Relaxed structures from a DFT study of IrF3 adsorbed on Al/Ir-terminated IrAl(110)

They can include metastable forms and reference structures, such as a clean host or a free molecule. Learned potentials proposed many of the starting structures, and made any amorphous part.

A slab (Al32F3Ir33), relaxed in rev-vdW-DF2 with the first 32 atoms held:
68
Lattice="10.4141 0 0 -3.4714 9.8185 0 0 0 22.5" pbc="T T F"
Ir 0.868 1.227 6
Al 3.471 1.227 6
Ir 6.075 1.227 6
Al 8.678 1.227 6
Al 0 3.682 6
Ir 2.603 3.682 6
Al 5.207 3.682 6
Ir 7.81 3.682 6
Ir -0.868 6.136 6
Al 1.736 6.136 6
Ir 4.339 6.136 6
Al 6.943 6.136 6
Al -1.736 8.591 6
Ir 0.868 8.591 6
Al 3.471 8.591 6
Ir 6.075 8.591 6
Al 0 0 8.126
Ir 2.603 0 8.126
Al 5.207 0 8.126
Ir 7.81 0 8.126
Ir -0.868 2.455 8.126
Al 1.736 2.455 8.126
Ir 4.339 2.455 8.126
Al 6.943 2.455 8.126
Al -1.736 4.909 8.126
Ir 0.868 4.909 8.126
Al 3.471 4.909 8.126
Ir 6.075 4.909 8.126
Ir -2.603 7.364 8.126
Al 0 7.364 8.126
Ir 2.603 7.364 8.126
Al 5.207 7.364 8.126
Ir 0.841 1.24 10.215
Ir 6.071 1.222 10.194
Ir 2.583 3.703 10.214
Al 5.207 3.683 10.237
Ir 7.832 3.662 10.215
Ir -0.841 6.124 10.215
Ir 4.343 6.143 10.195
Al -1.735 8.592 10.237
Ir 0.873 8.597 10.195
Ir 6.07 8.586 10.194
Al 3.456 1.239 10.273
Al 8.67 1.216 10.256
Al 0 3.682 10.289
Al 1.744 6.149 10.257
Al 6.958 6.126 10.273
Al 3.472 8.592 10.258
Ir 4.361 2.479 12.247
Ir 6.054 4.887 12.248
Ir -2.587 7.393 12.247
Ir -0.882 9.792 12.248
Ir 7.811 0.001 12.261
Ir 2.606 7.366 12.262
Ir -0.847 2.484 12.374
Ir 0.849 4.881 12.37
Al 5.194 0.012 12.506
Al 10.407 0.002 12.498
Al 6.947 2.448 12.498
Al 3.469 4.918 12.498
Al 0.01 7.365 12.497
Al 5.223 7.356 12.506
Al 1.85 2.375 12.763
Al 8.565 4.991 12.756
Ir 0.003 3.688 14.475
F 1.661 2.517 14.572
F -1.654 4.861 14.567
F 0.008 3.699 16.378

A slab (Al32F3Ir33), relaxed in rev-vdW-DF2 with the first 32 atoms held:
68
Lattice="10.4141 0 0 -3.4714 9.8185 0 0 0 22.5" pbc="T T F"
Ir 0.868 1.227 6
Al 3.471 1.227 6
Ir 6.075 1.227 6
Al 8.678 1.227 6
Al 0 3.682 6
Ir 2.603 3.682 6
Al 5.207 3.682 6
Ir 7.81 3.682 6
Ir -0.868 6.136 6
Al 1.736 6.136 6
Ir 4.339 6.136 6
Al 6.943 6.136 6
Al -1.736 8.591 6
Ir 0.868 8.591 6
Al 3.471 8.591 6
Ir 6.075 8.591 6
Al 0 0 8.126
Ir 2.603 0 8.126
Al 5.207 0 8.126
Ir 7.81 0 8.126
Ir -0.868 2.455 8.126
Al 1.736 2.455 8.126
Ir 4.339 2.455 8.126
Al 6.943 2.455 8.126
Al -1.736 4.909 8.126
Ir 0.868 4.909 8.126
Al 3.471 4.909 8.126
Ir 6.075 4.909 8.126
Ir -2.603 7.364 8.126
Al 0 7.364 8.126
Ir 2.603 7.364 8.126
Al 5.207 7.364 8.126
Ir 0.92 1.19 10.219
Ir 6.082 1.238 10.208
Al 8.707 1.237 10.235
Al 0 3.652 10.235
Ir 2.603 3.682 10.188
Al 5.206 3.712 10.235
Ir 7.81 3.682 10.19
Ir -0.876 6.126 10.208
Al 6.914 6.127 10.235
Ir 4.286 6.174 10.219
Ir 0.868 8.591 10.195
Ir 6.075 8.591 10.188
Al 3.489 1.22 10.31
Al 1.718 6.144 10.31
Al -1.723 8.578 10.31
Al 3.458 8.605 10.31
Ir 7.917 0.059 12.245
Ir 4.359 2.576 12.245
Ir 0.847 4.789 12.245
Ir 7.703 7.304 12.245
Ir -0.828 2.426 12.258
Ir 6.035 4.938 12.258
Ir 2.503 7.435 12.358
Ir -0.768 9.748 12.358
Al 1.775 2.373 12.516
Al 7.007 2.546 12.516
Al 8.614 4.819 12.517
Al 3.431 4.992 12.516
Al 5.116 7.374 12.516
Al -3.381 9.808 12.516
Al 5.385 0.253 12.574
Al -0.179 7.112 12.573
Ir 0.867 8.592 14.274
F 5.51 0.431 14.41
F -0.305 6.934 14.41
F 0.866 8.592 16.173
